Relaxed structures: Fm-3m NaCl(110) on Pnma Sb2Se3(101)

3 cells of NaCl(110) on 1 of Sb2Se3(101), with [1-10] along [010]; the film is strained by +1.7% and +0.3% in the plane and −0.8% along its normal. The learned potential PET-MAD placed the film on the substrate, for up to three pairs of terminations. DFT then relaxed up to 6 Å on each side of the interface, with the rest of the substrate held and the rest of the film rigid, and the same atoms of each slab alone.

The interface (30 Cl, 30 Na, 24 Sb and 36 Se atoms), relaxed in r2SCAN+rVV10:
120
Lattice="3.9915 0 0 0 16.7098 0 0 0 60.48" pbc="T T F"
Se 2.996 14.915 7.602
Se 0.998 11.791 8.86
Se 0.988 8.284 9.299
Sb 1.002 14.415 9.26
Sb 2.983 6.592 9.76
Se 0.995 4.117 10.723
Sb 2.994 11.035 10.687
Sb 2.987 1.997 11.338
Se 2.996 13.41 11.697
Se 0.995 0.184 12.062
Se 2.987 6.963 12.356
Se 1.001 10.396 12.871
Sb 0.987 5.099 13.102
Se 2.994 2.97 13.733
Sb 0.998 12.845 13.749
Sb 0.998 0.626 14.713
Se 2.994 15.548 14.876
Sb 2.994 9.497 15.214
Se 2.994 12.143 15.591
Se 2.994 6.311 15.785
Se 0.998 9.389 17.006
Se 0.998 3.556 17.201
Sb 0.998 6.202 17.578
Se 0.998 0.151 17.916
Sb 2.994 15.073 18.079
Sb 2.994 2.855 19.043
Se 0.998 12.729 19.059
Sb 2.994 10.597 19.674
Se 2.994 5.293 19.95
Se 0.998 8.777 20.431
Se 2.994 15.53 20.712
Se 0.998 2.304 21.193
Sb 0.998 13.71 21.469
Sb 0.998 4.742 22.1
Se 2.994 11.578 22.084
Sb 0.998 9.234 23.064
Se 2.994 7.446 23.227
Sb 2.994 1.395 23.565
Se 2.994 4.041 23.942
Se 2.994 14.918 24.136
Se 0.998 1.286 25.357
Se 0.998 12.164 25.552
Sb 0.998 14.809 25.929
Se 0.998 8.759 26.267
Sb 2.994 6.971 26.43
Sb 2.994 11.462 27.394
Se 0.996 4.458 27.566
Sb 2.993 2.376 28.29
Se 2.997 13.901 28.286
Se 2.991 7.358 29.085
Se 0.996 0.554 29.169
Se 1.005 10.911 29.397
Sb 0.994 5.56 29.897
Sb 1.003 13.267 30.464
Se 2.993 3.464 30.629
Sb 3.014 9.842 31.628
Sb 0.987 1.031 31.768
Se 2.997 12.418 32.226
Se 2.987 16.002 32.163
Se 1.024 9.134 33.238
Cl 3.159 2.007 35.095
Cl 3.094 7.411 35.418
Na 3.133 15.845 35.368
Na 3.135 4.732 35.517
Na 3.123 10.34 35.489
Cl 3.159 13.12 35.496
Na 1.151 1.948 37.126
Cl 1.143 15.931 37.219
Cl 1.139 4.688 37.306
Na 1.114 7.512 37.266
Cl 1.134 10.291 37.331
Na 1.156 13.102 37.299
Cl 3.141 1.95 39.177
Na 3.14 15.891 39.235
Na 3.136 4.725 39.278
Cl 3.129 7.503 39.258
Na 3.134 10.306 39.273
Cl 3.142 13.112 39.276
Na 1.142 1.953 41.198
Cl 1.142 4.738 41.198
Na 1.142 7.523 41.198
Cl 1.142 10.308 41.198
Na 1.142 13.092 41.198
Cl 1.142 15.877 41.198
Cl 3.137 1.953 43.145
Na 3.137 4.738 43.145
Cl 3.137 7.523 43.145
Na 3.137 10.308 43.145
Cl 3.137 13.092 43.145
Na 3.137 15.877 43.145
Na 1.142 1.953 45.091
Cl 1.142 4.738 45.091
Na 1.142 7.523 45.091
Cl 1.142 10.308 45.091
Na 1.142 13.092 45.091
Cl 1.142 15.877 45.091
Cl 3.137 1.953 47.038
Na 3.137 4.738 47.038
Cl 3.137 7.523 47.038
Na 3.137 10.308 47.038
Cl 3.137 13.092 47.038
Na 3.137 15.877 47.038
Na 1.138 1.953 48.953
Cl 1.143 4.738 49
Na 1.138 7.523 48.953
Cl 1.143 10.308 49
Na 1.138 13.093 48.953
Cl 1.143 15.878 49
Cl 3.137 1.954 50.912
Cl 3.137 7.524 50.912
Cl 3.137 13.094 50.912
Na 3.144 4.741 51.006
Na 3.144 10.31 51.006
Na 3.144 15.88 51.006
Na 1.138 1.956 52.697
Na 1.138 7.526 52.697
Na 1.138 13.096 52.697
Cl 1.147 4.738 52.897
Cl 1.147 10.308 52.897
Cl 1.147 15.878 52.897

The strained slab of Fm-3m NaCl(110) alone (30 Cl and 30 Na atoms), relaxed in r2SCAN+rVV10:
60
Lattice="3.9915 0 0 0 16.7098 0 0 0 30.72" pbc="T T F"
Cl 3.143 1.957 6.579
Cl 3.145 7.527 6.578
Cl 3.146 13.097 6.579
Na 3.14 4.747 6.773
Na 3.139 10.316 6.775
Na 3.139 15.884 6.777
Na 1.149 1.958 8.462
Na 1.148 7.528 8.464
Na 1.152 13.098 8.468
Cl 1.145 4.743 8.565
Cl 1.145 10.312 8.567
Cl 1.145 15.881 8.567
Cl 3.143 1.958 10.485
Na 3.141 4.741 10.53
Cl 3.143 7.526 10.484
Na 3.142 10.311 10.53
Cl 3.143 13.097 10.484
Na 3.141 15.886 10.531
Na 1.147 1.958 12.444
Cl 1.147 4.743 12.444
Na 1.147 7.528 12.444
Cl 1.147 10.313 12.444
Na 1.147 13.098 12.444
Cl 1.147 15.883 12.444
Cl 3.143 1.958 14.39
Na 3.143 4.743 14.39
Cl 3.143 7.528 14.39
Na 3.143 10.313 14.39
Cl 3.143 13.098 14.39
Na 3.143 15.883 14.39
Na 1.147 1.958 16.337
Cl 1.147 4.743 16.337
Na 1.147 7.528 16.337
Cl 1.147 10.313 16.337
Na 1.147 13.098 16.337
Cl 1.147 15.883 16.337
Cl 3.143 1.958 18.283
Na 3.143 4.743 18.283
Cl 3.143 7.528 18.283
Na 3.143 10.313 18.283
Cl 3.143 13.098 18.283
Na 3.143 15.883 18.283
Na 1.144 1.959 20.198
Cl 1.148 4.743 20.245
Na 1.144 7.529 20.198
Cl 1.148 10.313 20.245
Na 1.144 13.099 20.198
Cl 1.148 15.883 20.245
Cl 3.142 1.959 22.158
Cl 3.142 7.529 22.158
Cl 3.142 13.099 22.158
Na 3.149 4.746 22.252
Na 3.149 10.316 22.252
Na 3.149 15.886 22.252
Na 1.143 1.962 23.942
Na 1.143 7.532 23.942
Na 1.143 13.102 23.942
Cl 1.152 4.743 24.142
Cl 1.152 10.313 24.142
Cl 1.152 15.883 24.142
